Relaxed surfaces of HfTeO5 (Cc)

Miller indices refer to the conventional cell with roughly a = 12.8 Å, b = 4.9 Å, c = 5.5 Å, beta = 104.3°. A slab's termination, or an adsorbate's site, needn't be the most stable one. Unless it was free, the lattice is the bulk crystal's, which may come from another functional.

A (100) slab (8 Hf, 40 O and 8 Te atoms), relaxed in r2SCAN+rVV10 with the first 20 atoms held:
56
Lattice="5.4666 0 0 0 9.464 0 0 0 27.6486" pbc="T T F"
Te 5.295 1.164 12.15
Te 2.562 3.568 12.15
Te 5.295 5.896 12.15
Te 2.562 8.3 12.15
O 1.393 0.259 12.757
O 4.126 4.473 12.757
O 1.393 4.991 12.757
O 4.126 9.205 12.757
O 5.132 1.949 13.824
O 2.399 2.783 13.824
O 5.132 6.681 13.824
O 2.399 7.515 13.824
O 2.588 0.479 15.35
O 5.321 4.253 15.35
O 2.588 5.211 15.35
O 5.321 8.985 15.35
Hf 4.363 1.191 15.548
Hf 1.63 3.541 15.548
Hf 4.363 5.923 15.548
Hf 1.63 8.273 15.548
O 4.916 4.771 8.063
O 2.182 9.425 8.063
O 5 2.176 8.678
O 2.266 2.556 8.678
O 1.961 6.504 8.722
O 4.694 7.692 8.722
Hf 3.425 1.075 9.186
Hf 0.691 3.657 9.186
Hf 3.822 5.989 9.155
Hf 1.089 8.207 9.155
O 5.267 0.337 10.428
O 2.534 4.395 10.428
O 5.285 5.132 10.457
O 2.552 9.064 10.457
O 3.66 2.098 11.382
O 0.927 2.634 11.382
O 3.724 6.862 11.382
O 0.991 7.334 11.382
O 0.55 2.009 16.732
O 3.283 2.723 16.732
O 0.542 6.68 16.752
O 3.275 7.516 16.752
O 4.393 0.304 17.708
O 1.66 4.428 17.708
O 4.36 5.038 17.738
O 1.627 9.158 17.738
Te 0.558 1.208 18.424
Te 3.292 3.524 18.424
Te 0.565 5.942 18.531
Te 3.298 8.254 18.531
O 2.206 6.755 19.099
O 4.939 7.441 19.099
O 2.043 2.203 19.196
O 4.776 2.529 19.196
O 0.369 4.996 20.056
O 3.102 9.2 20.056
